Relaxed crystal structures

V5O11 (P-1), relaxed in r2SCAN:
{"group": "P-1", "cell": {"a": 6.051, "b": 8.34, "c": 5.391, "alpha": 126.97, "beta": 100.91, "gamma": 98.4}, "sites": [["V", "1a", 0, 0, 0], ["V", "2i", 0.5088, 0.2116, 0.1258], ["V", "2i", 0.2264, 0.3886, 0.8954], ["O", "2i", 0.6317, 0.3745, 0.5186], ["O", "2i", 0.1149, 0.2168, 0.4861], ["O", "2i", 0.1869, 0.2035, 0.9916], ["O", "2i", 0.3193, 0.9589, 0.0508], ["O", "2i", 0.5591, 0.3644, 0.9945], ["O", "1c", 0, 0.5, 0]]}

V5O11 (C2/m), relaxed in r2SCAN:
{"group": "C2/m", "cell": {"a": 24.9, "b": 3.615, "c": 5.496, "beta": 127.1}, "sites": [["V", "2a", 0, 0, 0], ["V", "4i", 0.1172, 0, 0.8243], ["V", "4i", 0.2416, 0.5, 0.2664], ["O", "2b", 0, 0.5, 0], ["O", "4i", 0.0609, 0, 0.4509], ["O", "4i", 0.0735, 0, 0.9626], ["O", "4i", 0.1477, 0.5, -0.0859], ["O", "4i", 0.2804, 0.5, 0.6938], ["O", "4i", 0.1976, 0, -0.2365]]}

CaV5O11 (P-1), relaxed in r2SCAN:
{"group": "P-1", "cell": {"a": 6.045, "b": 8.485, "c": 5.454, "alpha": 127.76, "beta": 100.56, "gamma": 98.4}, "sites": [["Ca", "1g", 0, 0.5, 0.5], ["V", "1a", 0, 0, 0], ["V", "2i", 0.4793, 0.1978, 0.1262], ["V", "2i", 0.2418, 0.3946, 0.9092], ["O", "2i", 0.6287, 0.3755, 0.5235], ["O", "2i", 0.1224, 0.2353, 0.4928], ["O", "2i", 0.1643, 0.2075, 0.984], ["O", "2i", 0.2999, 0.9426, 0.0271], ["O", "2i", 0.5549, 0.3643, 1.0026], ["O", "1c", 0, 0.5, 0]]}

V2O5 (C2/m), relaxed in r2SCAN:
{"group": "C2/m", "cell": {"a": 11.625, "b": 3.591, "c": 9.235, "beta": 108.55}, "sites": [["V", "4i", 0.7717, 0, 0.1843], ["V", "4i", 0.5192, 0, 0.8189], ["O", "4i", 0.8024, 0, 0.361], ["O", "4i", 0.4603, 0, 0.642], ["O", "4i", 0.7049, 0, 0.8632], ["O", "4i", 0.6081, 0, 0.1097], ["O", "4i", 0.9318, 0, 0.1453]]}

V6O13 (C2/m), relaxed in r2SCAN:
{"group": "C2/m", "cell": {"a": 11.82, "b": 3.686, "c": 11.437, "beta": 101.14}, "sites": [["V", "4i", 0.1495, 0, -0.0005], ["V", "4i", 0.0309, 0, 0.2419], ["V", "4i", 0.7309, 0, 0.2339], ["O", "2a", 0, 0, 0], ["O", "4i", 0.3172, 0, -0.0142], ["O", "4i", 0.8769, 0, 0.1764], ["O", "4i", 0.5609, 0, 0.2135], ["O", "4i", 0.193, 0, 0.1879], ["O", "4i", 0.0385, 0, 0.379], ["O", "4i", 0.7764, 0, 0.371]]}

VO2 (R-3), relaxed in r2SCAN:
{"group": "R-3", "cell": {"a": 4.995, "c": 21.379}, "sites": [["V", "6c", 0, 0, 0.3329], ["V", "6c", 0, 0, 0.0819], ["O", "6c", 0, 0, 0.1555], ["O", "18f", 0.3357, -0.0016, 0.0517]]}

V3O7 (P1), relaxed in r2SCAN:
{"group": "P1", "cell": {"a": 7.884, "b": 8.324, "c": 5.361, "alpha": 127.25, "beta": 63.89, "gamma": 106.63}, "sites": [["V", "1a", 0.008, 0, 0], ["V", "1a", 0.5922, 0.054, 0.1334], ["V", "1a", 0.381, 0.3647, 0.1174], ["V", "1a", 0.8283, 0.3244, 0.9062], ["V", "1a", 0.1907, 0.7012, 0.0907], ["V", "1a", 0.6134, 0.6346, 0.8827], ["O", "1a", 0.5011, 0.1828, 0.5287], ["O", "1a", 0.3117, 0.5048, 0.52], ["O", "1a", 0.1019, 0.846, 0.5026], ["O", "1a", 0.9012, 0.1807, 0.4957], ["O", "1a", 0.7058, 0.514, 0.486], ["O", "1a", 0.2029, 0.1973, 0.0234], ["O", "1a", 0.5528, 0.1896, -0.0004], ["O", "1a", 0.846, 0.1497, -0.0005], ["O", "1a", 0.3612, 0.5431, 0.0277], ["O", "1a", 0.6629, 0.5021, 0.0071], ["O", "1a", 1.0088, 0.4927, -0.0065], ["O", "1a", 0.4482, 0.8285, -0.0154], ["O", "1a", 0.7481, 0.8653, 0.0463], ["O", "1a", 0.0992, 0.8426, 0.001]]}

V6O13 (Cm), relaxed in r2SCAN:
{"group": "Cm", "cell": {"a": 10.847, "b": 5.358, "c": 8.648, "beta": 110.77}, "sites": [["V", "2a", 0, 0, 0], ["V", "2a", 0.2548, 0, 0.9511], ["V", "2a", 0.7487, 0, 0.0737], ["V", "2a", 0.8795, 0, 0.5505], ["V", "2a", 0.1238, 0, 0.4496], ["V", "2a", 0.6089, 0, 0.5642], ["O", "2a", 0.2115, 0, 0.7564], ["O", "2a", 0.7925, 0, 0.2713], ["O", "2a", 0.0751, 0, 0.2487], ["O", "2a", 0.9352, 0, 0.7564], ["O", "2a", 0.6582, 0, 0.7587], ["O", "4b", 0.1351, 0.235, 0.0044], ["O", "4b", 0.8691, 0.2383, 0.0252], ["O", "4b", -0.0013, 0.2319, 0.496], ["O", "4b", 0.731, 0.2291, 0.5109]]}

V5O11 (P-1), relaxed in r2SCAN+U:
{"group": "P-1", "cell": {"a": 6.076, "b": 8.342, "c": 5.406, "alpha": 126.87, "beta": 101.12, "gamma": 98.22}, "sites": [["V", "1a", 0, 0, 0], ["V", "2i", 0.5084, 0.2114, 0.1264], ["V", "2i", 0.2271, 0.3893, 0.8961], ["O", "2i", 0.6312, 0.3736, 0.5181], ["O", "2i", 0.1162, 0.2187, 0.4895], ["O", "2i", 0.1888, 0.2039, 0.9928], ["O", "2i", 0.322, 0.9596, 0.0521], ["O", "2i", 0.5578, 0.3643, 0.9951], ["O", "1c", 0, 0.5, 0]]}
